Relaxed surfaces of GeO2 (P42/mnm)

Miller indices refer to the conventional cell with roughly a = 4.4 Å, c = 2.9 Å. A slab's termination, or an adsorbate's site, needn't be the most stable one. Unless it was free, the lattice is the bulk crystal's, which may come from another functional.

A (100) slab (4 Ge and 8 O atoms), relaxed in RPBE:
12
Lattice="2.9145 0 0 0 4.5377 0 0 0 22.4488" pbc="T T F"
O 0 2.944 6.84
Ge 1.457 2.418 7.844
O 0 1.308 8.621
O 1.457 3.663 9.255
Ge 0 0.077 10.084
O 1.457 0.934 10.952
O 0 3.203 11.497
Ge 1.457 2.345 12.365
O 0 1.394 13.194
O 1.457 3.577 13.828
Ge 0 0.149 14.604
O 1.457 0.676 15.609

A (100) slab with H added as an adsorbate (8 Ge, 1 H and 16 O atoms), relaxed in RPBE with the first 14 atoms held:
25
Lattice="2.9145 4.5377 0 -2.9145 4.5377 0 0 0 22.4488" pbc="T T F"
O 0 2.944 5.59
O 0 7.482 5.59
Ge -1.457 2.418 6.594
Ge 1.457 2.418 6.594
O 0 1.308 7.371
O 0 5.846 7.371
O -1.457 3.663 8.005
O 1.457 3.663 8.005
Ge 0 0.077 8.834
Ge 0 4.614 8.834
O -1.457 5.472 9.702
O 1.457 5.472 9.702
O 0 3.203 10.247
O 0 7.741 10.247
Ge -1.457 2.321 11.082
Ge 1.457 2.313 11.071
O -0.007 1.402 11.978
O 0.007 5.94 11.978
O 1.457 3.537 12.572
O -1.456 3.606 12.711
Ge -0.054 0.099 13.332
Ge 0.053 4.637 13.33
O 1.455 5.148 14.427
O -1.456 5.246 14.505
H -1.453 6.12 14.946

A (100) slab with H added as an adsorbate (8 Ge, 1 H and 16 O atoms), relaxed in RPBE with the first 14 atoms held:
25
Lattice="2.9145 4.5377 0 -2.9145 4.5377 0 0 0 22.4488" pbc="T T F"
O 0 2.944 5.59
O 0 7.482 5.59
Ge -1.457 2.418 6.594
Ge 1.457 2.418 6.594
O 0 1.308 7.371
O 0 5.846 7.371
O -1.457 3.663 8.005
O 1.457 3.663 8.005
Ge 0 0.077 8.834
Ge 0 4.614 8.834
O -1.457 5.472 9.702
O 1.457 5.472 9.702
O 0 3.203 10.247
O 0 7.741 10.247
Ge -1.458 2.317 11.073
Ge 1.458 2.32 11.081
O 0.003 1.409 11.982
O -0.004 5.943 11.983
O -1.461 3.571 12.537
O 1.461 3.606 12.71
Ge 0.054 0.101 13.326
Ge -0.06 4.632 13.33
O -1.462 5.126 14.442
O 1.47 5.444 14.426
H 1.479 5.179 15.366
